Relaxed structures from a DFT study of Ta on Si's site paired with one Si vacancy in TaSi2 (P6222)

They can include metastable forms and reference structures, such as a clean host or a free molecule. Learned potentials proposed many of the starting structures, and made any amorphous part.

A periodic cell (Si106Ta55), relaxed in r2SCAN:
161
Lattice="0 0 -13.1139 -7.1649 -12.41 0 -14.3298 0 0" pbc="T T T"
Si -6.025 -3.506 -12.056
Si -15.579 -11.754 -12.019
Si -10.807 -11.754 -12.021
Si -20.362 -11.746 -12.027
Ta -17.907 -10.338 -12.021
Ta -13.134 -10.347 -12.014
Ta -8.363 -10.345 -12.026
Si -15.467 -8.935 -12.008
Si -10.69 -8.922 -12.029
Si -5.907 -8.918 -12.035
Si -17.975 -7.618 -12.02
Si -13.2 -7.637 -11.98
Si -8.416 -7.615 -12.023
Ta -15.521 -6.207 -12.005
Ta -10.739 -6.209 -12
Ta -5.969 -6.205 -12.014
Si -13.062 -4.761 -11.987
Si -8.288 -4.791 -12.013
Si -3.525 -4.798 -12.023
Si -15.587 -3.48 -12.021
Si -10.807 -3.469 -12.013
Ta -13.132 -2.058 -12.024
Ta -8.359 -2.069 -12.023
Ta -3.584 -2.068 -12.018
Si -5.915 -0.662 -12.019
Si -1.136 -0.657 -12.025
Si -10.687 -0.647 -12.018
Ta -19.106 -12.405 -9.839
Si -16.717 -11.1 -9.834
Si -11.942 -11.103 -9.835
Si -7.165 -11.096 -9.842
Si -19.108 -9.583 -9.839
Si -14.328 -9.588 -9.827
Si -9.552 -9.586 -9.843
Ta -16.721 -8.277 -9.833
Ta -11.942 -8.286 -9.834
Ta -7.161 -8.275 -9.843
Si -14.333 -6.965 -9.833
Si -9.549 -6.965 -9.841
Si -4.776 -6.963 -9.835
Si -16.726 -5.449 -9.835
Si -11.937 -5.438 -9.835
Si -7.16 -5.439 -9.839
Ta -14.334 -4.129 -9.83
Ta -9.548 -4.124 -9.84
Ta -4.775 -4.131 -9.842
Si -11.941 -2.811 -9.837
Si -7.163 -2.826 -9.834
Si -2.391 -2.829 -9.837
Si -14.328 -1.306 -9.842
Si -9.55 -1.31 -9.834
Si -4.781 -1.315 -9.834
Ta -7.165 -0.003 -9.833
Ta -2.388 -0.003 -9.838
Si -17.852 -11.751 -7.65
Si -8.301 -11.75 -7.656
Ta -10.745 -10.35 -7.656
Ta -5.973 -10.341 -7.655
Si -8.414 -8.923 -7.653
Si -10.679 -7.638 -7.692
Si -5.916 -7.613 -7.657
Ta -13.137 -6.208 -7.678
Ta -8.363 -6.202 -7.675
Si -15.589 -4.797 -7.655
Si -10.814 -4.766 -7.686
Si -6.037 -4.788 -7.659
Si -13.068 -3.474 -7.657
Si -3.53 -3.482 -7.651
Ta -15.522 -2.07 -7.658
Ta -10.749 -2.057 -7.652
Si -3.642 -0.66 -7.652
Si -13.192 -0.649 -7.656
Si -13.075 -11.755 -7.647
Ta -15.524 -10.342 -7.649
Si -17.971 -8.926 -7.646
Si -13.197 -8.927 -7.647
Si -15.462 -7.622 -7.649
Ta -3.588 -6.21 -7.643
Si -8.301 -3.504 -7.617
Ta -5.973 -2.07 -7.644
Si -8.415 -0.66 -7.65
Ta -10.697 -6.213 -5.585
Si -20.353 -11.75 -5.469
Si -15.578 -11.755 -5.464
Si -10.803 -11.754 -5.467
Ta -17.903 -10.342 -5.463
Ta -13.135 -10.335 -5.466
Ta -8.348 -10.338 -5.465
Si -15.465 -8.924 -5.464
Si -10.662 -8.924 -5.488
Si -5.899 -8.925 -5.472
Si -13.156 -7.57 -5.461
Si -8.358 -7.569 -5.454
Ta -15.53 -6.212 -5.471
Ta -5.946 -6.201 -5.517
Si -13.09 -4.781 -5.508
Si -3.524 -4.792 -5.47
Si -15.589 -3.483 -5.486
Si -10.79 -3.505 -5.464
Ta -13.13 -2.057 -5.472
Ta -8.354 -2.058 -5.464
Ta -3.588 -2.07 -5.467
Si -10.68 -0.651 -5.464
Si -5.915 -0.661 -5.461
Si -1.136 -0.656 -5.468
Si -17.987 -7.613 -5.444
Si -8.248 -4.834 -5.383
Si -6.056 -3.521 -5.431
Ta -9.554 -12.408 -3.282
Si -16.716 -11.1 -3.278
Si -11.943 -11.111 -3.281
Si -7.166 -11.099 -3.281
Si -19.102 -9.559 -3.284
Si -14.345 -9.581 -3.276
Si -9.545 -9.57 -3.283
Ta -11.938 -8.354 -3.28
Ta -16.719 -8.262 -3.277
Ta -7.168 -8.336 -3.283
Si -14.316 -6.953 -3.25
Si -4.899 -6.872 -3.265
Si -9.445 -6.844 -3.322
Ta -11.937 -5.627 -3.278
Si -16.726 -5.465 -3.281
Ta -14.353 -4.124 -3.309
Ta -9.565 -4.113 -3.252
Ta -4.738 -4.123 -3.28
Si -7.165 -2.931 -3.276
Si -11.933 -2.845 -3.285
Si -2.394 -2.84 -3.275
Si -14.329 -1.311 -3.282
Si -9.546 -1.315 -3.273
Si -4.785 -1.325 -3.283
Ta -11.941 -0.001 -3.28
Ta -7.166 -0.014 -3.277
Si -6.075 -4.828 -1.177
Si -13.081 -11.755 -1.089
Si -8.307 -11.753 -1.096
Si -17.858 -11.748 -1.095
Ta -15.536 -10.339 -1.089
Ta -10.749 -10.342 -1.092
Ta -5.979 -10.331 -1.105
Si -17.986 -8.918 -1.095
Si -13.21 -8.93 -1.069
Si -8.429 -8.921 -1.091
Si -15.48 -7.625 -1.079
Si -10.71 -7.56 -1.12
Si -5.961 -7.567 -1.117
Ta -3.585 -6.209 -1.092
Si -15.586 -4.796 -1.086
Si -13.069 -3.5 -1.112
Si -8.272 -3.516 -1.108
Si -3.539 -3.487 -1.081
Ta -10.752 -2.056 -1.086
Ta -5.972 -2.058 -1.093
Ta -1.194 -2.068 -1.094
Si -8.417 -0.659 -1.094
Si -3.642 -0.657 -1.096
Si -13.199 -0.65 -1.096
Ta -13.19 -6.21 -0.973
Ta -8.368 -6.201 -1.047
Si -10.79 -4.773 -1.044

A periodic cell (Si106Ta55), relaxed in r2SCAN:
161
Lattice="0 0 -13.1139 -7.1649 -12.41 0 -14.3298 0 0" pbc="T T T"
Si -20.359 -11.753 -12.021
Si -15.581 -11.759 -12.011
Si -10.809 -11.755 -12.018
Ta -13.141 -10.352 -12.019
Ta -17.907 -10.343 -12.012
Ta -8.359 -10.346 -12.021
Si -15.473 -8.912 -12.044
Si -10.691 -8.93 -12.027
Si -5.907 -8.931 -12.021
Si -17.968 -7.616 -12.018
Si -13.198 -7.641 -11.985
Si -8.425 -7.625 -12.025
Ta -15.53 -6.205 -12.005
Ta -10.756 -6.208 -12.015
Ta -5.976 -6.208 -12.021
Si -13.074 -4.771 -11.998
Si -8.305 -4.802 -12.023
Si -3.522 -4.792 -12.019
Si -15.589 -3.487 -12.027
Si -10.812 -3.493 -12.031
Si -6.037 -3.486 -12.02
Ta -13.132 -2.058 -12.025
Ta -8.367 -2.078 -12.018
Ta -3.586 -2.07 -12.019
Si -10.693 -0.656 -12.019
Si -5.917 -0.663 -12.02
Si -1.135 -0.66 -12.023
Ta -19.103 -12.403 -9.833
Si -16.708 -11.092 -9.824
Si -11.943 -11.099 -9.837
Si -7.162 -11.099 -9.838
Si -19.102 -9.58 -9.832
Si -14.329 -9.587 -9.823
Si -9.552 -9.584 -9.844
Ta -16.715 -8.272 -9.831
Ta -11.941 -8.286 -9.833
Ta -7.16 -8.273 -9.841
Si -14.331 -6.968 -9.836
Si -9.555 -6.96 -9.842
Si -4.775 -6.959 -9.835
Si -16.722 -5.444 -9.833
Si -11.94 -5.436 -9.845
Si -7.166 -5.446 -9.838
Ta -14.334 -4.128 -9.832
Ta -9.549 -4.124 -9.842
Ta -4.781 -4.133 -9.836
Si -11.937 -2.811 -9.846
Si -7.164 -2.824 -9.834
Si -2.389 -2.827 -9.839
Si -14.325 -1.308 -9.842
Si -9.552 -1.306 -9.832
Si -4.778 -1.31 -9.835
Ta -7.164 -0.001 -9.83
Ta -2.387 -0.003 -9.839
Si -8.302 -11.75 -7.656
Ta -10.745 -10.348 -7.66
Ta -5.972 -10.335 -7.652
Si -8.411 -8.93 -7.661
Si -10.69 -7.636 -7.685
Si -5.909 -7.617 -7.65
Ta -13.127 -6.205 -7.687
Ta -8.367 -6.206 -7.657
Si -15.586 -4.798 -7.654
Si -10.824 -4.757 -7.688
Si -13.069 -3.465 -7.661
Si -8.299 -3.474 -7.652
Ta -1.196 -2.061 -7.66
Si -3.641 -0.656 -7.652
Si -13.195 -0.644 -7.655
Si -17.849 -11.745 -7.646
Si -13.078 -11.744 -7.644
Ta -15.518 -10.331 -7.628
Si -17.964 -8.925 -7.644
Si -13.185 -8.902 -7.616
Si -15.453 -7.613 -7.644
Ta -3.578 -6.2 -7.648
Si -6.032 -4.79 -7.649
Si -3.526 -3.485 -7.647
Ta -10.751 -2.053 -7.65
Ta -5.97 -2.068 -7.649
Si -8.417 -0.646 -7.643
Ta -10.679 -6.192 -5.583
Si -10.797 -11.753 -5.469
Si -20.352 -11.746 -5.465
Si -15.578 -11.746 -5.455
Ta -17.899 -10.331 -5.46
Ta -8.341 -10.341 -5.471
Si -10.667 -8.932 -5.502
Si -5.901 -8.924 -5.462
Si -17.959 -7.611 -5.467
Si -8.404 -7.623 -5.467
Ta -15.513 -6.196 -5.489
Ta -5.967 -6.204 -5.465
Si -13.151 -4.779 -5.53
Si -8.299 -4.789 -5.469
Si -15.592 -3.47 -5.494
Si -6.026 -3.481 -5.462
Ta -8.355 -2.066 -5.466
Ta -3.595 -2.062 -5.468
Ta -13.13 -2.046 -5.471
Si -5.913 -0.651 -5.461
Si -1.139 -0.651 -5.471
Si -10.681 -0.647 -5.463
Ta -13.126 -10.331 -5.45
Si -15.417 -8.868 -5.407
Si -13.192 -7.515 -5.351
Si -3.503 -4.799 -5.446
Si -10.819 -3.494 -5.447
Ta -12.127 -5.727 -3.353
Ta -14.331 -12.395 -3.273
Si -16.712 -11.09 -3.276
Si -11.937 -11.124 -3.27
Si -7.161 -11.097 -3.279
Si -19.097 -9.57 -3.27
Si -9.523 -9.587 -3.281
Si -14.343 -9.538 -3.258
Ta -11.883 -8.414 -3.275
Ta -16.759 -8.29 -3.269
Ta -7.162 -8.268 -3.277
Si -4.764 -6.95 -3.279
Si -9.595 -6.936 -3.297
Si -16.617 -5.518 -3.258
Si -7.168 -5.453 -3.28
Ta -9.547 -4.137 -3.267
Ta -4.773 -4.142 -3.277
Ta -14.371 -4.045 -3.3
Si -11.943 -2.879 -3.284
Si -7.17 -2.834 -3.276
Si -2.396 -2.839 -3.284
Si -14.326 -1.302 -3.281
Si -9.552 -1.314 -3.279
Si -4.781 -1.322 -3.275
Ta -11.939 -0.006 -3.279
Ta -2.386 -0.007 -3.278
Si -15.437 -7.598 -1.164
Si -17.857 -11.754 -1.091
Si -13.08 -11.759 -1.085
Si -8.301 -11.755 -1.095
Ta -15.531 -10.363 -1.081
Ta -10.745 -10.346 -1.087
Ta -5.975 -10.34 -1.093
Si -17.962 -8.927 -1.075
Si -13.227 -8.906 -1.102
Si -8.416 -8.932 -1.091
Si -10.733 -7.583 -1.101
Si -5.909 -7.62 -1.091
Ta -8.351 -6.22 -1.094
Ta -3.589 -6.201 -1.086
Si -15.551 -4.82 -1.103
Si -10.842 -4.82 -1.128
Si -6.031 -4.794 -1.093
Si -13.078 -3.505 -1.106
Si -8.308 -3.493 -1.085
Si -3.519 -3.491 -1.089
Ta -10.755 -2.07 -1.094
Ta -5.967 -2.078 -1.09
Ta -1.195 -2.069 -1.093
Si -13.194 -0.652 -1.092
Si -8.422 -0.66 -1.087
Si -3.641 -0.66 -1.093
Ta -13.18 -6.22 -0.972

A periodic cell (Si106Ta55), relaxed in r2SCAN:
161
Lattice="0 0 -13.1139 -7.1649 -12.41 0 -14.3298 0 0" pbc="T T T"
Si -20.356 -11.761 -12.059
Si -15.582 -11.741 -12.017
Si -10.802 -11.74 -12.022
Ta -17.909 -10.326 -12.015
Ta -13.137 -10.337 -12.015
Ta -8.358 -10.332 -12.033
Si -15.47 -8.922 -12.01
Si -10.686 -8.916 -12.026
Si -5.912 -8.921 -12.021
Si -17.972 -7.606 -12.017
Si -13.203 -7.622 -11.983
Si -8.422 -7.61 -12.026
Ta -15.526 -6.196 -12.01
Ta -10.748 -6.197 -11.996
Ta -5.968 -6.191 -12.023
Si -8.29 -4.786 -12.014
Si -3.521 -4.777 -12.023
Si -13.062 -4.743 -11.995
Si -15.577 -3.462 -12.02
Si -10.814 -3.461 -12.016
Si -6.024 -3.47 -12.021
Ta -8.357 -2.055 -12.012
Ta -3.573 -2.059 -12.026
Ta -13.127 -2.044 -12.016
Si -10.693 -0.638 -12.02
Si -5.91 -0.644 -12.021
Si -1.128 -0.638 -12.02
Ta -19.106 -12.39 -9.841
Ta -14.33 -12.404 -9.833
Ta -9.552 -12.398 -9.835
Si -16.717 -11.089 -9.831
Si -11.941 -11.092 -9.838
Si -7.165 -11.086 -9.84
Si -19.111 -9.575 -9.833
Si -14.329 -9.574 -9.828
Si -9.548 -9.579 -9.848
Ta -16.721 -8.264 -9.829
Ta -11.941 -8.272 -9.838
Ta -7.161 -8.263 -9.842
Si -9.548 -6.953 -9.839
Si -4.776 -6.95 -9.835
Si -14.333 -6.949 -9.834
Si -16.72 -5.434 -9.831
Si -11.943 -5.423 -9.836
Si -7.159 -5.435 -9.838
Ta -14.333 -4.115 -9.83
Ta -9.548 -4.118 -9.845
Ta -4.776 -4.124 -9.834
Si -11.941 -2.799 -9.834
Si -7.162 -2.817 -9.834
Si -2.388 -2.816 -9.84
Si -14.326 -1.288 -9.842
Si -9.559 -1.298 -9.83
Si -4.771 -1.301 -9.835
Si -13.073 -11.743 -7.651
Ta -10.743 -10.337 -7.66
Si -8.41 -8.925 -7.663
Si -10.68 -7.626 -7.692
Ta -13.135 -6.199 -7.675
Ta -8.358 -6.193 -7.664
Si -10.817 -4.75 -7.681
Si -6.033 -4.783 -7.652
Si -13.075 -3.457 -7.66
Si -8.3 -3.469 -7.651
Si -3.522 -3.472 -7.65
Ta -5.973 -2.057 -7.654
Ta -1.197 -2.053 -7.667
Si -13.202 -0.628 -7.659
Si -8.306 -11.765 -7.62
Si -17.857 -11.739 -7.648
Ta -15.521 -10.333 -7.648
Ta -5.976 -10.328 -7.645
Si -17.974 -8.918 -7.649
Si -13.194 -8.916 -7.647
Si -15.459 -7.606 -7.647
Si -5.909 -7.607 -7.65
Ta -3.58 -6.194 -7.647
Si -15.59 -4.773 -7.645
Ta -10.759 -2.051 -7.64
Si -8.419 -0.643 -7.647
Si -3.635 -0.65 -7.65
Ta -10.699 -6.206 -5.583
Si -15.58 -11.741 -5.46
Si -10.789 -11.746 -5.478
Ta -17.911 -10.327 -5.464
Ta -13.142 -10.331 -5.468
Ta -8.348 -10.32 -5.467
Si -15.465 -8.915 -5.463
Si -10.671 -8.92 -5.487
Si -5.91 -8.922 -5.461
Si -17.97 -7.606 -5.463
Si -13.159 -7.562 -5.462
Si -8.407 -7.613 -5.476
Ta -15.535 -6.194 -5.463
Ta -5.965 -6.188 -5.466
Si -13.097 -4.768 -5.516
Si -8.303 -4.779 -5.471
Si -3.517 -4.771 -5.463
Si -6.028 -3.47 -5.47
Si -15.543 -3.415 -5.465
Ta -8.356 -2.057 -5.464
Ta -3.589 -2.06 -5.468
Ta -13.114 -2.039 -5.524
Si -10.683 -0.637 -5.471
Si -5.912 -0.645 -5.465
Si -20.381 -11.775 -5.426
Si -10.833 -3.493 -5.419
Si -1.087 -0.68 -5.383
Ta -19.064 -12.389 -3.278
Ta -14.329 -12.396 -3.277
Ta -9.593 -12.384 -3.279
Si -7.164 -11.196 -3.278
Si -16.725 -11.097 -3.273
Si -11.935 -11.096 -3.286
Si -19.115 -9.579 -3.284
Si -14.339 -9.574 -3.277
Si -9.533 -9.583 -3.278
Ta -16.717 -8.256 -3.278
Ta -11.939 -8.326 -3.281
Ta -7.166 -8.269 -3.28
Si -14.302 -6.938 -3.256
Si -9.572 -6.939 -3.303
Si -4.777 -6.949 -3.28
Ta -11.928 -5.544 -3.277
Si -16.726 -5.426 -3.276
Si -7.162 -5.434 -3.28
Ta -14.356 -4.173 -3.309
Ta -4.769 -4.113 -3.281
Si -7.161 -2.815 -3.276
Si -12.075 -2.718 -3.263
Si -2.277 -2.734 -3.295
Si -9.562 -1.306 -3.279
Si -4.767 -1.311 -3.276
Ta -9.523 -4.096 -3.242
Si -13.245 -0.672 -1.177
Si -8.28 -11.777 -1.133
Si -17.87 -11.743 -1.079
Si -13.077 -11.739 -1.092
Ta -15.527 -10.331 -1.09
Ta -10.736 -10.331 -1.091
Ta -5.977 -10.313 -1.097
Si -17.977 -8.92 -1.095
Si -13.206 -8.916 -1.071
Si -8.416 -8.918 -1.098
Si -15.477 -7.612 -1.083
Si -10.719 -7.559 -1.099
Si -5.913 -7.607 -1.091
Ta -8.349 -6.193 -1.089
Ta -3.589 -6.197 -1.09
Si -15.59 -4.78 -1.084
Si -6.021 -4.777 -1.096
Si -8.29 -3.469 -1.063
Si -3.504 -3.463 -1.111
Si -13.122 -3.441 -1.129
Ta -5.971 -2.054 -1.091
Ta -1.208 -2.051 -1.052
Ta -10.746 -2.046 -1.083
Si -8.418 -0.644 -1.091
Si -3.638 -0.643 -1.088
Ta -13.184 -6.195 -0.979
Si -10.785 -4.755 -1.041
